Relaxed point defects in HfZrC2 (P4/mmm)

Each is one defect in a periodic cell, named by the atoms that it adds and removes. Nearby atoms may have rearranged, and its site needn't be the most stable one. Unless it was free, the lattice is the bulk crystal's, which may come from another functional.

W in place of one C atom (C31Hf16WZr16), relaxed in r2SCAN:
64
Lattice="0 0 9.3524 -6.6128 -6.6128 -4.6762 6.6128 -6.6128 4.6762" pbc="T T T"
Zr -4.966 -8.244 -2.379
C -1.649 -11.57 0.004
Hf -0.051 -9.872 -0.001
C -1.653 -8.275 -0.03
Hf -3.308 -6.618 0.012
C -1.665 -4.957 -0.023
C -4.957 -4.957 0.184
Zr -1.63 -8.303 2.273
Zr 1.647 -8.283 2.298
C -3.287 -6.649 2.276
C -0.001 -6.616 2.314
C 3.297 -6.613 2.333
Zr -1.645 -4.957 2.309
Zr 1.637 -4.957 2.329
C -0.001 -3.299 2.315
C 3.297 -3.302 2.333
C -0.056 -9.893 2.385
Zr -4.944 -4.957 2.391
Zr 1.414 -11.57 2.767
Hf -3.118 -6.918 4.487
C 4.959 -8.252 4.646
Hf 3.284 -6.613 4.648
C -1.74 -4.958 4.644
Hf 3.284 -3.302 4.648
Hf -0.033 -9.898 4.745
Hf 3.305 -9.909 4.689
C -1.595 -8.348 4.67
C 1.646 -8.255 4.667
Hf 6.561 -6.655 4.675
Hf 0.026 -6.62 4.653
C 1.632 -4.957 4.652
Hf 0.026 -3.295 4.653
C 1.646 -1.659 4.667
W -4.247 -4.959 5.409
Zr 4.983 -8.225 6.949
C -3.372 -6.541 6.898
C -3.372 -3.373 6.898
C -0.002 -9.91 7.049
C 3.325 -9.879 6.953
Zr -1.658 -8.269 7.002
Zr 1.643 -8.235 6.99
C -0.015 -6.603 6.991
C 3.293 -6.592 6.992
Zr -1.654 -4.957 6.985
Zr 1.638 -4.957 6.99
Zr 4.902 -4.957 7.006
C -0.015 -3.312 6.991
C 3.293 -3.323 6.992
Zr 1.643 -1.68 6.99
C -0.003 -0.005 7.049
C 6.556 -6.634 7.062
Hf 3.494 -9.61 9.164
C 1.657 -8.23 9.319
C 5.017 -8.18 9.346
Hf -0.004 -6.593 9.33
Hf 3.293 -6.547 9.346
C 1.637 -4.957 9.337
Hf 3.293 -3.368 9.346
Hf -0.004 -3.321 9.33
C 1.657 -1.684 9.319
Hf 6.58 -6.629 9.421
C 4.945 -4.957 9.378
Zr 4.955 -8.258 11.678
Zr 4.948 -4.957 11.714
